Relaxed structures: amorphous La55Al17Ta17Ti11 oxide

A learned potential made each cell by melting and quenching, and DFT then relaxed it at 0 K.

A cell of the glass, with its volume free (Al6La20O62Ta6Ti4), relaxed in r2SCAN+rVV10:
98
Lattice="11.236 0 0 0 11.236 0 0 0 11.236" pbc="T T T"
O 1.697 1.097 0.275
O 10.952 7.997 0.285
O 6.165 10.411 0.493
O 4.503 1.081 0.791
La 7.045 1.561 0.762
Ta 3.071 2.317 0.752
O 1.555 3.725 0.821
La 5.963 5.641 0.761
La 0.88 9.882 0.762
O 8.746 10.428 0.841
O 3.885 6.873 0.917
O 3.209 9.555 1.094
La 10.78 2.043 1.211
O 4.338 3.721 1.763
O 8.071 6.274 1.819
O 1.532 6.297 2.004
O 7.065 3.651 2.053
La 10.537 6.973 2.314
Ta 3.024 7.627 2.513
O 8.775 1.199 2.606
O 0.351 0.2 2.698
O 2.724 2.022 2.681
La 4.648 10.715 2.656
O 10.021 9.149 2.83
Ti 8.834 10.524 2.84
O 1.521 8.735 2.875
O 0.27 2.811 3.211
La 2.133 4.469 3.177
O 9.666 4.694 3.277
Ta 7.792 5.149 3.272
O 5.759 5.456 3.264
O 5.826 1.552 3.401
Ta 5.439 3.428 3.399
O 4.547 8.55 3.374
O 7.141 10.146 3.364
Ti 1.496 1.213 3.738
O 3.193 6.412 3.975
O 2.749 11.194 4.318
Al 10.583 3.713 4.37
O 4.029 3.531 4.658
O 7.032 3.699 4.652
O 7.894 6.439 4.659
O 11.071 7.364 4.743
La 0.337 9.667 4.67
O 9.442 10.773 4.873
La 7.808 1.352 4.999
La 6.462 8.364 4.99
O 0.556 4.715 5.193
O 1.326 1.965 5.428
O 9.574 3 5.599
La 4.085 5.526 6.062
La 3.431 1.302 6.252
Ti 0.374 6.525 6.261
O 6.888 10.41 6.306
O 4.829 7.756 6.608
La 8.318 5.247 6.667
O 2.129 6.581 6.743
O 5.869 1.729 6.836
O 1.39 10.547 6.818
O 7.882 7.752 7.003
La 0.123 3.135 7.186
La 9.107 9.676 7.241
O 6.133 5.204 7.329
O 11.22 8.119 7.342
O 10.581 5.492 7.428
O 3.497 3.619 7.556
La 2.672 8.722 7.58
O 4.364 10.766 7.769
Ta 6.2 0.155 7.894
O 8.191 0.531 8.089
O 2.18 1.462 8.278
Al 1.103 0.073 8.396
O 10.788 0.887 8.488
O 9.059 3.226 8.457
La 6.138 7.341 8.602
La 5.611 3.486 8.809
Al 2.581 3.021 8.92
Al 9.262 1.517 9.03
O 8.41 5.774 9.226
O 6.522 9.772 9.181
O 1.058 3.73 9.299
La 10.51 7.173 9.484
O 3.879 8.172 9.525
O 5.979 1.178 9.552
O 9.086 9.135 9.554
O 1.671 10.122 9.571
O 4.786 5.66 9.894
Ti 8.83 4.238 10.033
O 1.752 6.218 10.209
O 3.666 2.989 10.265
La 4.144 10.484 10.349
Al 3.423 6.712 10.429
O 9.124 1.948 10.736
O 7.146 3.838 10.655
Al 0.967 4.742 10.739
Ta 7.61 9.447 10.826
O 10.407 4.825 10.951
O 6.99 7.733 11.021

A cell of the glass, with its volume free (Al6La20O62Ta6Ti4), relaxed in r2SCAN+rVV10:
98
Lattice="11.2872 0 0 0 11.2872 0 0 0 11.2872" pbc="T T T"
O 6.031 2.104 0.048
O 2.473 6.595 0.018
O 5.522 6.099 0.193
Al 8.708 10.213 0.292
O 1.792 9.277 0.514
O 7.136 9.42 0.58
O 10.16 9.351 0.599
La 7.519 7.044 0.696
La 2.642 4.501 0.761
O 7.612 4.467 0.751
O 1.592 2.143 1.143
O 9.754 6.497 1.112
La 0.619 11.058 1.412
La 4.164 1.372 1.464
O 8.293 0.146 1.563
O 4.754 3.877 1.585
La 3.37 7.966 1.819
La 9.535 4.393 2.128
O 0.747 4.504 2.217
Al 6.891 10.214 2.216
O 10.53 2.028 2.357
O 3.068 10.641 2.48
O 0.967 7.431 2.641
O 5.66 0.105 2.691
O 5.615 8.869 2.717
Ti 0.862 2.573 3.038
O 3.098 5.764 2.982
O 7.789 7.035 3.172
La 9.939 8.154 3.333
O 10.819 10.354 3.26
O 3.124 2.932 3.394
Ti 1.014 5.87 3.596
O 7.942 9.652 3.565
Ta 4.31 4.375 3.696
Ti 4.397 10.215 3.697
La 9.182 0.544 3.931
O 1.255 1.03 3.873
O 10.417 5.817 3.917
O 6.037 3.695 3.987
O 8.717 3.027 4.132
O 3.34 8.7 4.137
Ta 6.676 8.033 4.34
O 5.407 6.652 4.396
O 0.585 3.494 4.643
La 1.399 10.048 4.79
Al 7.159 2.817 4.911
O 3.779 0.094 5.057
O 5.736 9.783 5.247
O 7.007 1.077 5.272
O 1.368 6.215 5.362
O 10.954 8.632 5.388
O 3.822 4.49 5.48
La 9.943 4.404 5.689
La 2.418 2.199 5.789
La 3.606 6.944 5.93
O 7.594 7.896 6.014
Ta 5.395 0.183 6.271
O 4.778 1.974 6.4
O 9.501 0.719 6.472
O 7.619 3.305 6.588
O 2.279 8.83 6.798
O 1.428 0.2 6.887
Ti 8.118 1.571 7.248
La 0.272 7.487 7.197
O 9.276 6.217 7.266
O 11.224 3.987 7.603
O 5.145 6.12 7.561
Al 2.522 10.331 7.678
O 4.267 10.729 7.731
O 6.699 0.481 7.802
O 2.695 3.425 7.789
La 5.178 3.893 7.75
Ta 8.167 7.808 7.932
O 2.332 6.179 8.114
O 9.657 8.924 8.168
Ta 1.423 4.557 8.583
O 6.61 8.68 8.579
La 10.625 11.246 8.575
O 9.045 2.071 8.717
O 1.699 10.053 9.209
La 9.251 4.762 9.255
O 0.046 5.959 9.404
O 6.91 3.926 9.53
La 4.298 6.849 9.563
O 8.21 6.817 9.621
La 5.875 10.52 9.748
O 4.28 4.313 10.062
O 8.469 11.022 10.061
O 1.361 3.578 10.217
O 4.222 8.926 10.516
Al 2.822 9.997 10.569
O 11.056 0.933 10.672
O 3.711 0.187 10.858
La 8.37 1.879 11.055
Al 0.332 2.511 11.169
O 10.141 3.48 11.213
Ta 5.887 4.094 11.192
La 0.21 7.443 11.26

A cell of the glass, with its volume free (Al6La20O62Ta6Ti4), relaxed in r2SCAN+rVV10:
98
Lattice="11.2059 0 0 0 11.2059 0 0 0 11.2059" pbc="T T T"
O 5.737 10.9 0.007
La 3.58 0.398 0.064
La 2.857 7.697 0.171
O 6.448 5.943 0.619
O 0.478 6.784 0.648
Al 6.617 9.569 0.668
La 8.036 4.116 0.762
O 0.413 10.44 0.761
La 0.031 2.058 0.998
La 9.823 8.868 1.011
O 1.343 4.29 1.287
O 7.299 1.96 1.414
O 5.017 3.628 1.531
O 2.993 9.616 1.467
O 3.721 6.24 1.629
O 7.871 10.346 1.691
O 5.712 8.604 1.797
O 10.067 4.084 1.889
Ta 11.075 5.687 2.086
Al 8.087 0.732 2.4
O 1.689 0.838 2.359
O 4.514 1.066 2.385
O 9.6 6.808 2.397
Ta 1.53 10.176 2.508
O 9.804 1.032 2.632
Ti 5.706 2.444 2.684
La 3.001 4.508 2.954
La 5.809 6.601 2.995
O 0.099 9.023 3.006
O 7.163 4.256 3.18
La 5.273 10.288 3.345
O 0.795 5.807 3.729
O 7.009 0.959 3.787
O 0.717 2.565 4.036
O 2.721 10.091 4.037
O 4.673 3.056 4.102
O 7.649 8.106 4.061
Al 10.551 1.506 4.165
O 3.86 5.895 4.527
La 2.799 1.423 4.597
O 5.038 8.334 4.612
Ti 8.202 4.005 4.666
O 9.339 2.564 4.906
La 10.018 7.826 4.879
O 9.256 5.373 5.204
O 10.597 0.149 5.262
La 2.872 7.947 5.551
Ta 6.738 8.416 5.667
O 6.056 10.346 5.712
La 0.276 4.16 5.83
O 6.454 6.483 5.836
O 2.556 3.401 5.881
O 0.725 8.823 5.861
La 8.068 0.689 6.033
O 7.141 3.662 6.083
La 4.782 4.343 6.071
O 8.481 9.423 6.098
Al 0.536 10.531 6.363
O 2.043 0.232 6.478
O 4.604 1.333 6.459
O 0.327 2.401 7.403
O 1.214 5.707 7.421
O 4.261 9.205 7.368
Ta 5.038 11.01 7.436
La 7.916 5.532 7.536
O 3.767 6.651 7.481
O 9.577 7.177 7.49
O 6.759 8.197 7.755
O 11.019 10.411 7.983
O 8.932 1.559 8.147
La 2.499 1.983 8.064
O 9.799 4.278 8.075
O 6.795 11.13 8.105
O 3.756 4.046 8.244
Al 2.721 5.46 8.224
Ti 5.044 7.716 8.336
La 8.869 9.222 8.466
Ta 10.321 2.622 8.865
O 4.174 0.495 8.974
O 6.002 6.021 8.992
La 10.923 6.255 9.222
O 0.512 1.214 9.827
Ta 0.302 10.446 9.87
O 0.345 3.92 9.952
O 2.47 5.642 9.989
O 10.802 8.541 9.952
O 2.121 9.963 10.008
O 6.72 3.242 10.102
O 8.527 6.094 10.084
O 4.902 8.016 10.078
La 7.53 1.068 10.172
O 9.514 10.724 10.342
Ti 6.935 6.887 10.417
La 4.853 4.302 10.463
O 9.434 2.508 10.685
O 2.883 2.788 10.705
Al 1.805 4.179 10.809
O 7.615 8.606 10.777

A cell of the glass, with its volume free (Al7La19O62Ta6Ti4), relaxed in r2SCAN+rVV10:
98
Lattice="11.1481 0 0 0 11.1481 0 0 0 11.1481" pbc="T T T"
O 2.517 5.213 0.231
O 4.132 10.476 0.194
O 0.665 3.251 0.279
O 3.009 1.767 0.543
O 9.324 3.288 0.592
O 5.92 8.44 0.748
O 6.266 3.963 0.804
O 0.262 6.478 0.802
La 5.025 6.07 0.866
La 9.362 0.486 1.149
Al 1.415 9.362 1.321
Al 3.63 0.393 1.5
O 7.935 9.651 1.606
O 8.14 5.691 1.659
Al 10.77 3.272 1.812
Ta 7.794 3.63 1.919
La 9.682 7.833 1.903
O 2.262 7.881 1.857
O 10.956 9.756 2.009
O 7.662 1.739 2.18
Ta 1.529 5.985 2.239
O 2.314 10.59 2.205
O 10.851 1.616 2.459
O 3.387 5.319 2.523
O 0.908 4.217 2.652
Ti 6.539 8.604 2.671
O 4.447 1.064 2.89
O 5.346 7.24 2.984
O 9.48 3.847 3.12
O 10.772 6.449 3.381
O 6.756 3.987 3.52
O 7.958 7.839 3.627
O 5.912 9.772 3.853
La 0.542 0.011 3.991
La 3.501 8.368 3.981
La 6.562 1.053 4.136
La 4.538 4.409 4.237
O 1.904 6.645 4.151
O 1.941 1.899 4.315
Al 3.482 1.124 4.39
La 8.423 5.557 4.359
O 8.929 11.077 4.53
La 0.515 3.585 4.925
Al 0.243 7.155 4.873
O 3.158 10.634 4.98
O 0.538 8.902 5.158
O 4.619 2.108 5.339
O 7.997 2.47 5.646
O 4.342 6.257 5.586
O 9.698 7.163 5.718
O 2.659 4.223 5.812
La 7.941 8.98 5.786
O 10.79 1.551 5.898
Ta 9.096 0.825 6.231
O 0.697 5.955 6.194
O 6.956 0.063 6.395
O 6.936 5.093 6.395
Ti 2.697 6.071 6.355
O 2.712 8.108 6.468
O 9.609 4.512 6.654
O 5.977 8.392 6.715
Al 1.192 8.956 6.821
La 4.342 10.031 6.946
Ta 7.842 3.638 7.202
O 9.376 10.325 7.184
Ta 10.24 6.275 7.492
La 3.785 2.97 7.575
O 1.206 10.412 7.759
O 8.729 1.773 7.959
O 6.121 3.097 8.038
La 5.561 6.646 8.035
O 0.266 7.872 7.966
O 3.197 5.73 8.052
O 8.651 6.917 8.202
O 4.208 0.832 8.265
La 6.683 0.546 8.77
O 3.537 9.311 8.984
O 1.884 2.749 9.136
O 8.328 3.994 9.057
O 10.893 5.385 9.07
La 10.337 9.764 9.235
La 10.499 2.742 9.448
O 6.187 9.328 9.521
La 2.343 0.055 9.657
O 6.469 5.587 9.949
La 1.866 7.028 9.899
O 4.32 3.63 9.994
Ti 6.208 3.606 10.024
O 10.906 0.644 10.208
O 4.154 7.302 10.321
O 8.307 10.687 10.282
O 6.849 2.015 10.43
Al 4.642 9.032 10.418
La 8.834 5.733 10.487
O 8.896 8.108 10.717
O 1.178 9.222 10.731
Ta 2.479 3.355 10.848
Ti 7.461 9.201 10.946

A cell of the glass, with its volume free (Al6La20O62Ta6Ti4), relaxed in r2SCAN+rVV10:
98
Lattice="11.221 0 0 0 11.221 0 0 0 11.221" pbc="T T T"
O 7.163 6.942 0.024
Al 0.887 11.061 0.208
O 6.292 0.697 0.386
O 4.349 3.257 0.382
O 4.015 6.179 0.434
Al 4.865 10.9 0.473
O 9.386 8.633 0.601
Al 0.639 3.233 0.738
La 5.985 4.932 0.897
O 3.552 0.788 0.996
O 0.694 1.447 1.03
O 10.373 4.029 0.985
O 0.572 9.558 1.033
O 8.8 1.263 1.095
Al 8.125 7.63 1.333
Ta 4.008 7.692 1.58
O 4.736 9.572 1.685
Ti 7.143 1.519 1.809
O 9.076 6.247 1.844
Ta 3.706 2.55 2.011
O 1.857 3.512 2.016
La 9.489 10.444 2.114
La 0.139 7.449 2.198
O 7.268 3.297 2.425
O 5.493 6.958 2.479
O 2.582 7.258 2.706
O 7.782 8.715 2.651
O 5.219 1.64 2.811
Al 0.848 1.662 2.946
O 4.4 4.128 2.869
O 7.452 0.245 3.093
O 0.353 0.003 3.195
La 9.418 4.361 3.151
O 2.554 1.636 3.547
La 4.083 10.886 3.719
O 10.854 2.6 3.799
O 10.595 8.833 3.811
La 2.432 5.129 3.927
O 0.202 5.793 3.975
La 6.628 7.911 4.422
La 5.909 3.193 4.633
O 7.078 5.459 4.616
O 2.104 9.742 4.727
Al 7.812 0.156 4.78
Ta 0.162 10.237 4.851
O 9.523 10.995 4.985
O 4.476 8.817 5.141
O 4.691 0.981 5.431
O 7.615 1.706 5.55
O 3.758 4.062 5.521
O 7.027 10.074 5.607
O 0.682 0.616 5.942
O 9.312 4.545 5.91
O 2.422 6.927 6.001
Ti 2.935 8.704 6.001
La 9.942 2.148 6.138
O 8.83 7.218 6.075
La 2.687 2.044 6.211
La 11.096 6.444 6.24
Ta 7.768 5.582 6.428
O 0.74 3.847 6.499
O 0.05 9.129 6.497
O 6.411 4.185 6.907
O 6.301 6.948 6.903
La 8.817 9.412 7.154
La 4.318 5.496 7.271
La 5.925 0.41 7.428
O 2.974 9.855 7.539
O 9.559 0.416 7.831
O 4.161 1.732 7.978
La 0.565 10.905 8.187
O 1.382 1.927 8.321
Ta 0.705 3.804 8.404
O 8.081 5.459 8.443
O 2.643 4.452 8.472
O 7.014 9.752 8.506
O 7.035 2.124 8.649
O 0.172 5.672 8.577
O 3.883 7.616 8.804
O 10.162 3.19 8.895
Ti 6.894 3.982 8.915
La 6.368 7.741 9.204
O 9.621 8.224 9.154
O 5.448 4.922 9.404
O 1.205 8.703 9.37
Ta 3.09 9.297 9.485
La 8.821 1.43 9.944
La 3.221 2.096 9.893
La 2.165 6.226 10.113
O 4.672 10.248 10.052
O 2.121 11.053 10.125
O 1.299 3.763 10.447
La 9.542 5.429 10.441
O 10.644 10.801 10.366
Ti 10.728 8.691 10.463
O 7.704 3.849 10.596
O 0.14 6.949 11.1
O 3.028 8.431 11.219

A cell of the glass, with its volume free (Al6La21O66Ta7Ti4), relaxed in r2SCAN+rVV10:
104
Lattice="11.4581 0 0 0 11.4581 0 0 0 11.4581" pbc="T T T"
O 3.784 5.02 0.147
O 9.493 11.392 0.114
La 11.167 3.186 0.276
Al 8.71 5.021 0.541
La 5.854 6.732 0.502
O 4.232 8.298 0.512
O 0.596 0.869 0.644
Ta 4.296 0.663 0.923
O 8.433 3.351 0.899
O 3.006 10.491 0.91
O 4.89 2.481 1.025
O 10.396 5.187 1.173
O 7.4 8.894 1.436
O 5.777 11.179 1.413
O 7.898 6.169 1.583
O 10.185 8.102 1.56
O 0.352 10.018 1.576
Ta 10.479 11.426 1.694
Ti 3.326 8.816 2.047
Al 1.705 11.16 2.006
O 1.09 3.472 2.215
O 2.038 7.515 2.185
O 2.968 1.067 2.325
O 9.943 1.76 2.287
Ti 8.594 7.708 2.268
Al 8.327 2.54 2.429
La 2.954 5.262 2.447
O 5.172 6.174 2.764
O 9.522 10.581 3.134
O 0.562 0.561 3.212
O 7.262 1.333 3.151
O 4.648 8.784 3.349
O 2.283 9.947 3.306
La 0.189 8.607 3.54
La 6.947 10.347 3.511
Ta 1.676 2.189 3.583
O 3.24 3.377 3.742
La 10.638 4.82 3.75
O 9.852 7.091 3.78
O 7.368 7.997 3.823
O 8.69 3.446 3.932
La 5.024 1.934 4.062
Ti 5.602 7.171 4.244
O 1.406 5.449 4.321
La 9.778 1.184 4.753
O 0.319 2.738 4.831
O 2.62 1.208 5.039
O 5.365 11.344 5.029
O 3.945 6.436 5.217
La 3.574 9.915 5.345
O 6.542 6.147 5.45
La 8.695 7.455 5.748
O 1.523 7.703 5.716
O 5.658 8.675 5.805
O 8.369 10.876 5.841
O 9.749 5.288 5.895
O 5.737 2.806 6.003
Ta 2.232 5.971 5.969
La 7.668 4.194 6.079
O 10.558 9.074 6.053
O 8.973 2.246 6.726
O 10.987 0.359 6.787
La 1.585 2.239 6.864
O 3.374 3.821 7.063
O 1.013 4.846 7.131
Ta 9.774 10.403 7.188
La 5.202 7.164 7.444
La 6.382 10.964 7.382
O 3.457 9.228 7.587
O 3.833 1.284 7.772
Ta 4.952 2.937 7.757
O 8.028 6.126 7.779
O 2.95 6.531 7.779
O 8.292 8.894 7.775
La 1.098 8.493 7.925
O 5.705 4.705 8.179
O 6.524 1.732 8.337
La 10.345 4.776 8.276
Ti 8.514 1.988 8.443
O 8.605 0.033 8.577
O 8.096 3.785 8.605
O 10.817 9.86 8.724
O 10.415 7.118 8.756
Ta 8.538 7.544 9.122
O 1.618 2.38 9.305
Al 7.124 5.116 9.321
O 2.052 11.223 9.29
Al 3.057 1.301 9.388
O 10.104 2.365 9.437
La 2.482 4.873 9.363
O 5.899 9.889 9.362
O 6.612 6.996 9.612
O 4.182 2.993 9.716
La 11.359 0.356 9.809
La 3.58 9.569 10.011
O 1.671 7.924 10.054
O 0.391 4.968 10.248
O 8.768 5.675 10.332
O 4.213 0.548 10.537
O 8.881 8.57 10.62
O 6.377 4.581 10.88
La 7.446 10.353 11.018
Al 4.905 3.699 11.191
La 11.248 7.181 11.181
